Relaxed surfaces of Ba3AgWFO6 (P21)

Miller indices refer to the conventional cell with roughly a = 6.1 Å, b = 5.9 Å, c = 11.5 Å, beta = 105.6°. A slab's termination, or an adsorbate's site, needn't be the most stable one. Unless it was free, the lattice is the bulk crystal's, which may come from another functional.

A (001) slab (2 Ag, 6 Ba, 2 F, 12 O and 2 W atoms), relaxed in r2SCAN:
24
Lattice="5.8884 0 0 0 6.1188 0 0 0 25.1192" pbc="T T F"
F 4.118 5.766 7.797
O 1.553 3.449 8.452
Ba 4.398 3.288 8.578
Ba 1.612 6.044 8.637
O 0.161 1.697 9.934
O 2.873 1.769 10.136
W 1.461 3.035 10.348
O 0.046 4.374 10.519
Ag 4.494 0.096 10.612
O 2.761 4.462 10.645
O 1.328 2.656 12.206
Ba 4.43 3.165 12.533
Ba 1.485 6.093 12.587
O 4.273 0.483 12.913
Ag 1.55 3.043 14.507
O 5.705 4.796 14.474
O 2.991 4.883 14.6
W 4.405 0.104 14.771
O 5.817 1.37 14.983
O 3.105 1.442 15.185
Ba 4.556 3.214 16.482
Ba 1.454 5.97 16.541
O 4.497 5.809 16.667
F 1.174 3.492 17.322

A (001) slab (2 Ag, 6 Ba, 2 F, 12 O and 2 W atoms), relaxed in r2SCAN with the first 12 atoms held:
24
Lattice="5.8884 0 0 0 6.1188 0 0 0 28.4885" pbc="T T F"
W 1.463 6.021 12.052
O 0.093 1.273 12.176
O 2.778 1.295 12.321
Ag 4.47 3.051 12.298
O 1.33 5.654 13.898
Ba 4.437 0.011 14.168
Ba 1.493 2.969 14.32
O 4.274 3.444 14.59
O 5.722 1.685 16.167
Ag 1.526 6.048 16.19
O 3.037 1.707 16.312
W 4.407 3.077 16.437
F 4.78 3.419 9.378
O 1.519 0.249 10.135
Ba 4.415 5.964 10.191
Ba 1.358 2.915 10.333
O 0.083 4.71 11.757
O 2.798 4.675 11.804
O 3.027 4.389 16.732
O 5.743 4.423 16.685
Ba 4.302 0.064 18.156
Ba 1.471 3.134 18.298
O 4.463 2.731 18.353
F 1.835 5.679 19.11

A (011) slab (4 Ag, 12 Ba, 4 F, 24 O and 4 W atoms), relaxed in r2SCAN with the first 22 atoms held:
48
Lattice="6.1188 0 0 2.9797 12.4803 0 0 0 25.4242" pbc="T T F"
Ba 6.174 11.684 10.642
O 7.804 9.403 10.83
O 8.853 11.969 10.806
O 5.654 6.697 11.078
O 4.357 9.795 11.121
O 4.741 4.163 11.447
Ba 2.969 6.992 11.421
F 2.703 1.534 11.584
O 1.295 4.623 11.611
Ba 6.195 1.972 12.034
Ag 6.048 8.625 12.332
Ag 3.051 3.804 13.092
Ba 2.903 10.522 13.27
F 6.396 11.139 13.385
O 7.825 8.02 13.722
Ba 6.13 5.469 13.945
O 3.444 5.918 14.001
O 4.38 8.443 13.977
O 4.718 2.537 14.156
O 1.273 2.984 14.367
O 0.245 0.441 14.655
Ba 2.924 0.735 14.801
Ag 3.101 6.509 8.102
Ba 6.002 0.711 8.37
O 7.818 10.777 8.595
F 3.525 1.202 8.657
O 4.377 11.164 8.768
O 4.728 5.27 8.932
O 3.455 8.551 8.88
Ba 6.151 8.339 9.024
O 7.406 5.834 9.206
O 6.394 3.169 9.57
Ba 2.938 3.457 9.666
W 3.088 10.202 9.703
W 6.031 4.973 10.259
W 3.086 7.527 15.026
W 6.012 2.247 15.581
Ba 6.186 8.967 15.715
O 2.698 9.271 15.872
O 1.694 6.569 16.03
Ba 2.95 4.142 16.242
O 5.619 3.971 16.275
O 4.38 7.075 16.328
O 4.744 1.354 16.619
O 1.306 1.814 16.734
F 5.606 11.256 16.677
Ba 3.093 11.757 16.988
Ag 6.059 5.935 17.256
